Relaxed structures: P-3m1 AgScSe2(0001) on R-3m YOF(0001)

2 cells of AgScSe2(0001) on 2 of YOF(0001), with [2-1-10] along [1-210]; the film is strained by −2.5% and −2.5% in the plane and +2.5% along its normal. The learned potential PET-MAD placed the film on the substrate, for up to three pairs of terminations. DFT then relaxed up to 6 Å on each side of the interface, with the rest of the substrate held and the rest of the film rigid, and the same atoms of each slab alone.

The interface (8 Ag, 12 F, 12 O, 8 Sc, 16 Se and 12 Y atoms), relaxed in r2SCAN+rVV10:
68
Lattice="3.786 0 0 0 6.5576 0 0 0 60.48" pbc="T T F"
F 1.896 1.097 7.647
F 0.003 4.375 7.647
Y 0 2.186 8.709
Y 1.893 5.464 8.709
O 0.002 0 9.28
O 1.895 3.279 9.28
O 0.001 2.186 10.965
O 1.894 5.465 10.965
Y 3.785 0.001 11.528
Y 1.892 3.279 11.528
F 1.893 1.093 12.587
F 0 4.372 12.587
F 0 0 13.944
F 1.893 3.279 13.944
Y 1.893 1.093 14.99
Y 0 4.372 14.99
O 0 2.186 15.546
O 1.893 5.465 15.546
O 1.893 1.093 17.263
O 0 4.372 17.263
Y 0 2.186 17.818
Y 1.893 5.465 17.818
F 0 0 18.864
F 1.893 3.279 18.864
F 0 2.185 20.225
F 1.893 5.466 20.226
Y 1.893 3.285 21.27
Y 0 6.552 21.28
O 1.893 1.093 21.83
O 0 4.372 21.835
O 1.893 3.286 23.512
O 3.786 6.55 23.535
Y 1.892 1.114 24.069
Y 3.786 4.351 24.105
F 3.785 2.173 25.081
F 1.893 5.476 25.106
Ag 3.783 0.037 26.7
Se 1.89 1.224 28.098
Se 3.782 4.378 28.066
Sc 1.889 3.39 29.634
Sc 3.782 0.042 29.69
Se 3.782 2.261 31.201
Se 1.889 5.538 31.246
Ag 3.782 0.069 33.015
Ag 1.889 3.347 33.015
Se 1.888 1.161 34.821
Se 3.781 4.439 34.821
Sc 3.781 0.069 36.392
Sc 1.888 3.348 36.392
Se 3.781 2.256 37.965
Se 1.888 5.535 37.965
Ag 3.782 0.069 39.77
Ag 1.889 3.347 39.77
Se 1.888 1.161 41.576
Se 3.781 4.439 41.576
Sc 3.781 0.069 43.147
Sc 1.888 3.348 43.147
Se 3.781 2.256 44.72
Se 1.888 5.535 44.72
Ag 3.782 0.069 46.526
Ag 1.889 3.347 46.526
Se 3.782 4.435 48.302
Se 1.89 1.16 48.357
Sc 3.781 0.02 49.909
Sc 1.887 3.386 49.862
Se 3.782 2.195 51.468
Se 1.889 5.594 51.468
Ag 1.891 3.385 52.841

The strained slab of P-3m1 AgScSe2(0001) alone (8 Ag, 8 Sc and 16 Se atoms), relaxed in r2SCAN+rVV10:
32
Lattice="3.786 0 0 0 6.5576 0 0 0 40.32" pbc="T T F"
Ag 3.782 0.031 7.08
Se 1.888 1.223 8.468
Se 3.78 4.399 8.471
Sc 1.887 3.396 10.018
Sc 3.78 0.046 10.075
Se 3.78 2.267 11.585
Se 1.887 5.545 11.638
Ag 3.776 0.073 13.404
Ag 1.883 3.352 13.404
Se 1.882 1.165 15.21
Se 3.775 4.443 15.21
Sc 3.775 0.073 16.781
Sc 1.882 3.352 16.781
Se 3.775 2.26 18.354
Se 1.882 5.539 18.354
Ag 3.776 0.073 20.16
Ag 1.883 3.352 20.16
Se 1.882 1.165 21.966
Se 3.775 4.443 21.966
Sc 3.775 0.073 23.537
Sc 1.882 3.352 23.537
Se 3.775 2.26 25.11
Se 1.882 5.539 25.11
Ag 3.776 0.073 26.915
Ag 1.883 3.352 26.915
Se 1.884 1.164 28.747
Se 3.776 4.439 28.691
Sc 3.776 0.024 30.298
Sc 1.882 3.39 30.251
Se 3.777 2.199 31.857
Se 1.884 5.598 31.858
Ag 1.885 3.389 33.23
